Relaxed surfaces of W10Se19 (Imm2)

Miller indices refer to the conventional cell with roughly a = 16.3 Å, b = 13.3 Å, c = 11.2 Å. A slab's termination, or an adsorbate's site, needn't be the most stable one. Unless it was free, the lattice is the bulk crystal's, which may come from another functional.

A (010) slab (76 Se and 40 W atoms), relaxed in r2SCAN+rVV10:
116
Lattice="11.2961 0 0 0 16.3552 0 0 0 24.7827" pbc="T T F"
Se 5.661 0 7.382
Se 2.726 1.547 7.388
Se 8.589 1.574 7.383
Se 11.28 3.125 7.376
Se 5.65 3.223 7.372
Se 2.818 4.863 7.365
Se 8.467 4.871 7.36
Se 5.64 6.523 7.358
Se 11.286 6.504 7.352
Se 2.809 8.178 7.355
Se 8.468 8.178 7.351
Se 5.64 9.833 7.358
Se 11.286 9.852 7.352
Se 2.818 11.493 7.365
Se 8.467 11.484 7.36
Se 5.65 13.133 7.372
Se 11.28 13.23 7.376
Se 2.726 14.809 7.388
Se 8.589 14.781 7.383
W 10.489 1.396 9.047
W 1.859 3.219 9.042
W 7.556 3.233 9.043
W 4.709 4.876 9.038
W 10.348 4.85 9.029
W 1.875 6.519 9.023
W 7.531 6.529 9.026
W 4.701 8.178 9.022
W 10.36 8.178 9.017
W 1.875 9.836 9.023
W 7.531 9.826 9.026
W 4.709 11.48 9.038
W 10.348 11.505 9.029
W 1.859 13.136 9.042
W 7.556 13.123 9.043
W 10.489 14.959 9.047
W 1.609 0 9.051
W 7.575 0 9.052
W 4.68 1.603 9.052
W 4.68 14.753 9.052
Se 5.661 0 10.725
Se 2.72 1.554 10.712
Se 8.592 1.582 10.712
Se 11.276 3.143 10.702
Se 5.652 3.237 10.719
Se 2.813 4.879 10.704
Se 8.472 4.887 10.706
Se 5.644 6.54 10.702
Se 11.285 6.515 10.691
Se 2.809 8.178 10.687
Se 8.477 8.178 10.69
Se 5.644 9.815 10.702
Se 11.285 9.841 10.691
Se 2.813 11.476 10.704
Se 8.472 11.468 10.706
Se 5.652 13.119 10.719
Se 11.276 13.212 10.702
Se 2.72 14.801 10.712
Se 8.592 14.773 10.712
Se 2.829 0 14.093
Se 8.457 0 14.096
Se 11.292 1.637 14.081
Se 5.637 1.663 14.091
Se 2.824 3.29 14.077
Se 8.461 3.298 14.078
Se 0.004 4.941 14.064
Se 5.628 5.035 14.081
Se 2.944 6.596 14.07
Se 8.368 6.623 14.071
Se 0.013 8.178 14.058
Se 8.368 9.732 14.071
Se 2.944 9.76 14.07
Se 5.628 11.321 14.081
Se 0.004 11.414 14.064
Se 2.824 13.065 14.077
Se 8.461 13.057 14.078
Se 5.637 14.692 14.091
Se 11.292 14.718 14.081
W 10.357 3.302 15.744
W 1.908 4.945 15.74
W 7.507 4.959 15.741
W 10.328 6.575 15.731
W 4.841 6.781 15.736
W 1.927 8.178 15.731
W 7.257 8.178 15.732
W 4.841 9.574 15.736
W 10.328 9.78 15.731
W 1.908 11.41 15.74
W 7.507 11.396 15.741
W 10.357 13.053 15.744
W 4.712 0 15.766
W 10.349 0 15.761
W 1.883 1.649 15.757
W 7.523 1.659 15.76
W 4.7 3.328 15.753
W 4.7 13.028 15.753
W 1.883 14.706 15.757
W 7.523 14.696 15.76
Se 2.82 0 17.431
Se 8.457 0 17.428
Se 5.638 1.674 17.431
Se 11.288 1.655 17.425
Se 2.819 3.306 17.423
Se 8.466 3.315 17.418
Se 0.001 4.955 17.41
Se 5.632 5.053 17.407
Se 2.941 6.603 17.399
Se 8.374 6.631 17.395
Se 0.013 8.178 17.401
Se 8.374 9.724 17.395
Se 2.941 9.752 17.399
Se 5.632 11.303 17.407
Se 0.001 11.4 17.41
Se 2.819 13.049 17.423
Se 8.466 13.04 17.418
Se 5.638 14.681 17.431
Se 11.288 14.7 17.425

A (010) slab with CO added as an adsorbate (1 C, 1 O, 76 Se and 40 W atoms), relaxed in r2SCAN+rVV10 with the first 58 atoms held:
118
Lattice="11.2961 0 0 0 16.3552 0 0 0 24.7827" pbc="T T F"
Se 5.661 0 6.132
Se 2.726 1.547 6.138
Se 8.589 1.574 6.133
Se 11.28 3.125 6.126
Se 5.65 3.223 6.122
Se 2.818 4.863 6.115
Se 8.467 4.871 6.11
Se 5.64 6.523 6.108
Se 11.286 6.504 6.102
Se 2.809 8.178 6.105
Se 8.468 8.178 6.101
Se 5.64 9.833 6.108
Se 11.286 9.852 6.102
Se 2.818 11.493 6.115
Se 8.467 11.484 6.11
Se 5.65 13.133 6.122
Se 11.28 13.23 6.126
Se 2.726 14.809 6.138
Se 8.589 14.781 6.133
W 1.609 0 7.801
W 7.575 0 7.802
W 10.489 1.396 7.797
W 4.68 1.603 7.802
W 1.859 3.219 7.792
W 7.556 3.233 7.793
W 4.709 4.876 7.788
W 10.348 4.85 7.779
W 1.875 6.519 7.773
W 7.531 6.529 7.776
W 4.701 8.178 7.772
W 10.36 8.178 7.767
W 1.875 9.836 7.773
W 7.531 9.826 7.776
W 4.709 11.48 7.788
W 10.348 11.505 7.779
W 1.859 13.136 7.792
W 7.556 13.123 7.793
W 4.68 14.753 7.802
W 10.489 14.959 7.797
Se 11.285 6.515 9.441
Se 2.809 8.178 9.437
Se 8.477 8.178 9.44
Se 11.285 9.841 9.441
Se 5.661 0 9.475
Se 2.72 1.554 9.462
Se 8.592 1.582 9.462
Se 11.276 3.143 9.452
Se 5.652 3.237 9.469
Se 2.813 4.879 9.454
Se 8.472 4.887 9.456
Se 5.644 6.54 9.452
Se 5.644 9.815 9.452
Se 2.813 11.476 9.454
Se 8.472 11.468 9.456
Se 5.652 13.119 9.469
Se 11.276 13.212 9.452
Se 2.72 14.801 9.462
Se 8.592 14.773 9.462
Se 3.76 0.003 12.701
Se 9.412 0.006 12.711
Se 0.925 1.643 12.714
Se 6.587 1.658 12.712
Se 3.76 3.298 12.723
Se 9.384 3.308 12.743
Se 0.922 4.934 12.724
Se 9.324 6.573 12.723
Se 0.959 8.162 12.735
Se 3.828 9.74 12.705
Se 9.368 9.78 12.692
Se 0.951 11.422 12.698
Se 6.594 11.383 12.683
Se 3.761 13.062 12.693
Se 9.412 13.063 12.703
Se 0.931 14.719 12.701
Se 6.591 14.707 12.692
Se 6.561 5.032 12.806
Se 3.869 6.582 12.802
W 2.816 1.638 14.383
W 8.463 1.637 14.394
W 5.644 3.275 14.408
W 11.286 3.283 14.396
W 2.801 4.92 14.412
W 8.449 4.948 14.443
W 11.249 6.556 14.401
W 2.853 8.182 14.431
W 8.381 8.201 14.402
W 5.705 9.744 14.391
W 11.281 9.805 14.375
W 2.849 11.409 14.373
W 8.457 11.413 14.367
W 0.009 13.065 14.372
W 5.653 13.055 14.357
W 2.822 14.708 14.369
W 8.47 14.709 14.373
W 5.647 16.348 14.373
W 11.292 16.352 14.39
W 5.685 6.625 14.578
C 6.68 8.351 15.526
Se 0.954 11.428 16.048
Se 3.771 13.064 16.033
Se 9.41 13.059 16.038
Se 6.582 14.694 16.042
Se 3.761 16.342 16.046
Se 0.935 1.634 16.063
Se 6.579 1.613 16.066
Se 3.747 3.266 16.07
Se 9.406 3.271 16.08
Se 0.901 4.923 16.078
Se 6.567 4.87 16.121
Se 3.723 6.518 16.119
Se 9.343 6.615 16.101
Se 0.922 8.187 16.066
Se 3.846 9.795 16.084
Se 9.378 9.785 16.064
Se 6.577 11.4 16.054
Se 0.943 14.703 16.051
Se 9.406 16.341 16.06
O 6.261 7.629 16.495

A (010) slab with CO added as an adsorbate (1 C, 1 O, 76 Se and 40 W atoms), relaxed in r2SCAN+rVV10 with the first 58 atoms held:
118
Lattice="11.2961 0 0 0 16.3552 0 0 0 24.7827" pbc="T T F"
Se 5.661 0 6.132
Se 2.726 1.547 6.138
Se 8.589 1.574 6.133
Se 11.28 3.125 6.126
Se 5.65 3.223 6.122
Se 2.818 4.863 6.115
Se 8.467 4.871 6.11
Se 5.64 6.523 6.108
Se 11.286 6.504 6.102
Se 2.809 8.178 6.105
Se 8.468 8.178 6.101
Se 5.64 9.833 6.108
Se 11.286 9.852 6.102
Se 2.818 11.493 6.115
Se 8.467 11.484 6.11
Se 5.65 13.133 6.122
Se 11.28 13.23 6.126
Se 2.726 14.809 6.138
Se 8.589 14.781 6.133
W 1.609 0 7.801
W 7.575 0 7.802
W 10.489 1.396 7.797
W 4.68 1.603 7.802
W 1.859 3.219 7.792
W 7.556 3.233 7.793
W 4.709 4.876 7.788
W 10.348 4.85 7.779
W 1.875 6.519 7.773
W 7.531 6.529 7.776
W 4.701 8.178 7.772
W 10.36 8.178 7.767
W 1.875 9.836 7.773
W 7.531 9.826 7.776
W 4.709 11.48 7.788
W 10.348 11.505 7.779
W 1.859 13.136 7.792
W 7.556 13.123 7.793
W 4.68 14.753 7.802
W 10.489 14.959 7.797
Se 11.285 6.515 9.441
Se 2.809 8.178 9.437
Se 8.477 8.178 9.44
Se 11.285 9.841 9.441
Se 5.661 0 9.475
Se 2.72 1.554 9.462
Se 8.592 1.582 9.462
Se 11.276 3.143 9.452
Se 5.652 3.237 9.469
Se 2.813 4.879 9.454
Se 8.472 4.887 9.456
Se 5.644 6.54 9.452
Se 5.644 9.815 9.452
Se 2.813 11.476 9.454
Se 8.472 11.468 9.456
Se 5.652 13.119 9.469
Se 11.276 13.212 9.452
Se 2.72 14.801 9.462
Se 8.592 14.773 9.462
Se 3.754 0.002 12.719
Se 9.397 0.002 12.731
Se 0.917 1.64 12.72
Se 6.577 1.665 12.718
Se 3.755 3.295 12.712
Se 9.383 3.303 12.729
Se 0.932 4.929 12.711
Se 3.842 6.594 12.711
Se 9.331 6.577 12.715
Se 0.936 8.179 12.701
Se 3.84 9.765 12.71
Se 9.334 9.783 12.714
Se 0.933 11.43 12.711
Se 3.756 13.063 12.713
Se 9.384 13.056 12.729
Se 0.918 14.718 12.72
Se 6.577 14.693 12.718
Se 6.56 5.053 12.757
Se 6.562 11.306 12.753
W 5.643 0.001 14.389
W 11.282 0.002 14.404
W 2.81 1.65 14.388
W 8.453 1.653 14.398
W 5.632 3.315 14.387
W 11.282 3.292 14.391
W 2.833 4.946 14.388
W 8.451 4.958 14.406
W 11.267 6.566 14.378
W 5.633 6.784 14.44
W 2.839 8.18 14.388
W 8.342 8.181 14.419
W 5.636 9.574 14.435
W 11.268 9.793 14.378
W 2.833 11.411 14.388
W 8.452 11.401 14.404
W 5.633 13.042 14.387
W 11.283 13.067 14.391
W 2.81 14.709 14.388
W 8.453 14.706 14.398
C 6.818 8.183 15.805
Se 6.54 11.34 16.05
Se 3.752 0.002 16.057
Se 9.39 0.002 16.071
Se 0.928 1.651 16.068
Se 6.564 1.662 16.064
Se 3.754 3.295 16.057
Se 9.393 3.299 16.069
Se 0.932 4.938 16.055
Se 6.54 5.014 16.051
Se 3.79 6.587 16.095
Se 9.378 6.598 16.077
Se 0.93 8.179 16.054
Se 3.795 9.77 16.094
Se 9.379 9.762 16.078
Se 0.934 11.421 16.055
Se 3.755 13.063 16.057
Se 9.393 13.059 16.069
Se 0.928 14.708 16.068
Se 6.565 14.695 16.064
O 6.688 8.149 17.004

A (010) slab (76 Se and 40 W atoms), relaxed in r2SCAN+rVV10 with the first 58 atoms held:
116
Lattice="11.2961 0 0 0 16.3552 0 0 0 24.7827" pbc="T T F"
Se 5.661 0 6.132
Se 2.726 1.547 6.138
Se 8.589 1.574 6.133
Se 11.28 3.125 6.126
Se 5.65 3.223 6.122
Se 2.818 4.863 6.115
Se 8.467 4.871 6.11
Se 5.64 6.523 6.108
Se 11.286 6.504 6.102
Se 2.809 8.178 6.105
Se 8.468 8.178 6.101
Se 5.64 9.833 6.108
Se 11.286 9.852 6.102
Se 2.818 11.493 6.115
Se 8.467 11.484 6.11
Se 5.65 13.133 6.122
Se 11.28 13.23 6.126
Se 2.726 14.809 6.138
Se 8.589 14.781 6.133
W 1.609 0 7.801
W 7.575 0 7.802
W 10.489 1.396 7.797
W 4.68 1.603 7.802
W 1.859 3.219 7.792
W 7.556 3.233 7.793
W 4.709 4.876 7.788
W 10.348 4.85 7.779
W 1.875 6.519 7.773
W 7.531 6.529 7.776
W 4.701 8.178 7.772
W 10.36 8.178 7.767
W 1.875 9.836 7.773
W 7.531 9.826 7.776
W 4.709 11.48 7.788
W 10.348 11.505 7.779
W 1.859 13.136 7.792
W 7.556 13.123 7.793
W 4.68 14.753 7.802
W 10.489 14.959 7.797
Se 11.285 6.515 9.441
Se 2.809 8.178 9.437
Se 8.477 8.178 9.44
Se 11.285 9.841 9.441
Se 5.661 0 9.475
Se 2.72 1.554 9.462
Se 8.592 1.582 9.462
Se 11.276 3.143 9.452
Se 5.652 3.237 9.469
Se 2.813 4.879 9.454
Se 8.472 4.887 9.456
Se 5.644 6.54 9.452
Se 5.644 9.815 9.452
Se 2.813 11.476 9.454
Se 8.472 11.468 9.456
Se 5.652 13.119 9.469
Se 11.276 13.212 9.452
Se 2.72 14.801 9.462
Se 8.592 14.773 9.462
Se 0.935 1.638 12.728
Se 6.586 1.661 12.725
Se 3.765 3.289 12.718
Se 9.408 3.299 12.724
Se 0.945 4.94 12.715
Se 6.574 5.036 12.724
Se 3.883 6.593 12.72
Se 9.317 6.621 12.724
Se 0.955 8.173 12.712
Se 9.317 9.726 12.725
Se 3.883 9.754 12.72
Se 6.575 11.31 12.725
Se 0.945 11.406 12.715
Se 9.409 13.047 12.724
Se 3.765 13.057 12.719
Se 0.935 14.708 12.729
Se 6.586 14.685 12.725
Se 3.768 16.351 12.727
Se 9.412 16.351 12.733
W 2.827 1.645 14.396
W 8.47 1.654 14.397
W 0.004 3.299 14.394
W 5.644 3.323 14.391
W 2.851 4.939 14.388
W 8.451 4.955 14.388
W 11.273 6.571 14.386
W 5.785 6.778 14.383
W 2.868 8.173 14.384
W 8.201 8.173 14.384
W 5.784 9.568 14.384
W 11.273 9.775 14.386
W 2.851 11.407 14.389
W 8.451 11.392 14.389
W 0.005 13.047 14.395
W 5.644 13.023 14.392
W 2.827 14.702 14.397
W 8.47 14.693 14.398
W -0.001 16.351 14.407
W 5.657 16.351 14.397
Se 3.885 6.597 16.048
Se 9.317 6.624 16.047
Se 3.885 9.749 16.049
Se 9.317 9.722 16.047
Se 0.94 1.65 16.07
Se 6.582 1.667 16.065
Se 3.767 3.298 16.064
Se 9.407 3.307 16.063
Se 0.947 4.949 16.062
Se 6.574 5.044 16.05
Se 0.958 8.173 16.057
Se 6.575 11.302 16.051
Se 0.948 11.398 16.063
Se 3.767 13.049 16.065
Se 9.407 13.039 16.064
Se 0.94 14.697 16.07
Se 6.582 14.68 16.065
Se 3.768 16.351 16.067
Se 9.401 16.351 16.068

A (010) slab (76 Se and 40 W atoms), relaxed in HSE06+D4 with the first 58 atoms held:
116
Lattice="11.2961 0 0 0 16.3552 0 0 0 24.7827" pbc="T T F"
Se 5.661 0 6.132
Se 2.726 1.547 6.138
Se 8.589 1.574 6.133
Se 11.28 3.125 6.126
Se 5.65 3.223 6.122
Se 2.818 4.863 6.115
Se 8.467 4.871 6.11
Se 5.64 6.523 6.108
Se 11.286 6.504 6.102
Se 2.809 8.178 6.105
Se 8.468 8.178 6.101
Se 5.64 9.833 6.108
Se 11.286 9.852 6.102
Se 2.818 11.493 6.115
Se 8.467 11.484 6.11
Se 5.65 13.133 6.122
Se 11.28 13.23 6.126
Se 2.726 14.809 6.138
Se 8.589 14.781 6.133
W 1.609 0 7.801
W 7.575 0 7.802
W 10.489 1.396 7.797
W 4.68 1.603 7.802
W 1.859 3.219 7.792
W 7.556 3.233 7.793
W 4.709 4.876 7.788
W 10.348 4.85 7.779
W 1.875 6.519 7.773
W 7.531 6.529 7.776
W 4.701 8.178 7.772
W 10.36 8.178 7.767
W 1.875 9.836 7.773
W 7.531 9.826 7.776
W 4.709 11.48 7.788
W 10.348 11.505 7.779
W 1.859 13.136 7.792
W 7.556 13.123 7.793
W 4.68 14.753 7.802
W 10.489 14.959 7.797
Se 11.285 6.515 9.441
Se 2.809 8.178 9.437
Se 8.477 8.178 9.44
Se 11.285 9.841 9.441
Se 5.661 0 9.475
Se 2.72 1.554 9.462
Se 8.592 1.582 9.462
Se 11.276 3.143 9.452
Se 5.652 3.237 9.469
Se 2.813 4.879 9.454
Se 8.472 4.887 9.456
Se 5.644 6.54 9.452
Se 5.644 9.815 9.452
Se 2.813 11.476 9.454
Se 8.472 11.468 9.456
Se 5.652 13.119 9.469
Se 11.276 13.212 9.452
Se 2.72 14.801 9.462
Se 8.592 14.773 9.462
Se 0.933 1.636 12.594
Se 6.585 1.659 12.59
Se 3.763 3.287 12.584
Se 9.407 3.298 12.588
Se 0.943 4.938 12.58
Se 6.571 5.031 12.59
Se 3.878 6.589 12.587
Se 9.318 6.62 12.59
Se 0.952 8.173 12.578
Se 9.318 9.727 12.591
Se 3.878 9.757 12.587
Se 6.571 11.316 12.59
Se 0.943 11.409 12.581
Se 9.407 13.049 12.589
Se 3.763 13.059 12.585
Se 0.933 14.71 12.595
Se 6.585 14.687 12.59
Se 3.767 16.351 12.592
Se 9.412 16.351 12.599
W 2.825 1.643 14.247
W 8.469 1.654 14.247
W 0.002 3.298 14.244
W 5.643 3.32 14.241
W 2.849 4.938 14.238
W 8.449 4.953 14.238
W 11.271 6.569 14.236
W 5.783 6.776 14.231
W 2.866 8.173 14.234
W 8.198 8.173 14.232
W 5.783 9.57 14.232
W 11.272 9.777 14.237
W 2.849 11.408 14.239
W 8.449 11.393 14.238
W 0.002 13.049 14.245
W 5.643 13.026 14.242
W 2.825 14.703 14.247
W 8.469 14.693 14.247
W 5.654 16.351 14.246
W 11.295 16.351 14.259
Se 0.938 1.65 15.908
Se 6.58 1.665 15.902
Se 3.765 3.297 15.901
Se 9.405 3.306 15.901
Se 0.946 4.947 15.899
Se 6.571 5.042 15.887
Se 3.883 6.595 15.884
Se 9.315 6.624 15.883
Se 0.955 8.173 15.893
Se 9.316 9.722 15.883
Se 3.883 9.751 15.885
Se 6.571 11.305 15.888
Se 0.946 11.399 15.9
Se 3.765 13.05 15.901
Se 9.406 13.041 15.901
Se 0.938 14.696 15.908
Se 6.581 14.682 15.902
Se 3.767 16.351 15.905
Se 9.399 16.351 15.906

A (010) slab with CO added as an adsorbate (1 C, 1 O, 76 Se and 40 W atoms), relaxed in HSE06+D4 with the first 58 atoms held:
118
Lattice="11.2961 0 0 0 16.3552 0 0 0 24.7827" pbc="T T F"
Se 5.661 0 6.132
Se 2.726 1.547 6.138
Se 8.589 1.574 6.133
Se 11.28 3.125 6.126
Se 5.65 3.223 6.122
Se 2.818 4.863 6.115
Se 8.467 4.871 6.11
Se 5.64 6.523 6.108
Se 11.286 6.504 6.102
Se 2.809 8.178 6.105
Se 8.468 8.178 6.101
Se 5.64 9.833 6.108
Se 11.286 9.852 6.102
Se 2.818 11.493 6.115
Se 8.467 11.484 6.11
Se 5.65 13.133 6.122
Se 11.28 13.23 6.126
Se 2.726 14.809 6.138
Se 8.589 14.781 6.133
W 1.609 0 7.801
W 7.575 0 7.802
W 10.489 1.396 7.797
W 4.68 1.603 7.802
W 1.859 3.219 7.792
W 7.556 3.233 7.793
W 4.709 4.876 7.788
W 10.348 4.85 7.779
W 1.875 6.519 7.773
W 7.531 6.529 7.776
W 4.701 8.178 7.772
W 10.36 8.178 7.767
W 1.875 9.836 7.773
W 7.531 9.826 7.776
W 4.709 11.48 7.788
W 10.348 11.505 7.779
W 1.859 13.136 7.792
W 7.556 13.123 7.793
W 4.68 14.753 7.802
W 10.489 14.959 7.797
Se 11.285 6.515 9.441
Se 2.809 8.178 9.437
Se 8.477 8.178 9.44
Se 11.285 9.841 9.441
Se 5.661 0 9.475
Se 2.72 1.554 9.462
Se 8.592 1.582 9.462
Se 11.276 3.143 9.452
Se 5.652 3.237 9.469
Se 2.813 4.879 9.454
Se 8.472 4.887 9.456
Se 5.644 6.54 9.452
Se 5.644 9.815 9.452
Se 2.813 11.476 9.454
Se 8.472 11.468 9.456
Se 5.652 13.119 9.469
Se 11.276 13.212 9.452
Se 2.72 14.801 9.462
Se 8.592 14.773 9.462
Se 3.759 0.001 12.486
Se 9.415 0.005 12.498
Se 0.921 1.636 12.497
Se 6.588 1.652 12.494
Se 3.756 3.29 12.498
Se 9.383 3.304 12.522
Se 0.917 4.929 12.499
Se 9.325 6.569 12.499
Se 0.956 8.165 12.509
Se 3.821 9.746 12.484
Se 9.369 9.788 12.473
Se 0.948 11.429 12.481
Se 6.595 11.393 12.466
Se 3.759 13.068 12.477
Se 9.411 13.068 12.489
Se 0.927 14.724 12.488
Se 6.592 14.709 12.478
Se 6.56 5.024 12.576
Se 3.863 6.58 12.571
W 2.814 1.638 14.148
W 5.706 9.742 14.147
W 11.281 9.806 14.138
W 2.847 11.413 14.137
W 8.457 11.418 14.134
W 0.007 13.068 14.142
W 5.65 13.059 14.125
W 2.819 14.71 14.138
W 8.469 14.711 14.145
W 5.646 16.348 14.141
W 8.462 1.637 14.161
W 5.641 3.274 14.166
W 11.284 3.281 14.159
W 2.8 4.918 14.166
W 8.446 4.945 14.202
W 11.25 6.557 14.158
W 2.85 8.179 14.189
W 8.375 8.201 14.156
W 11.29 16.352 14.163
W 5.683 6.624 14.328
C 6.677 8.346 15.272
Se 0.935 1.638 15.817
Se 6.576 1.617 15.816
Se 3.745 3.268 15.816
Se 9.405 3.273 15.829
Se 0.902 4.924 15.821
Se 9.343 6.617 15.841
Se 0.921 8.186 15.812
Se 3.846 9.795 15.826
Se 9.377 9.781 15.81
Se 0.954 11.427 15.799
Se 6.572 11.4 15.802
Se 3.769 13.064 15.787
Se 9.409 13.06 15.795
Se 0.942 14.703 15.809
Se 6.579 14.695 15.797
Se 3.759 16.345 15.8
Se 9.403 16.344 15.818
Se 6.563 4.869 15.861
Se 3.721 6.516 15.858
O 6.251 7.613 16.223
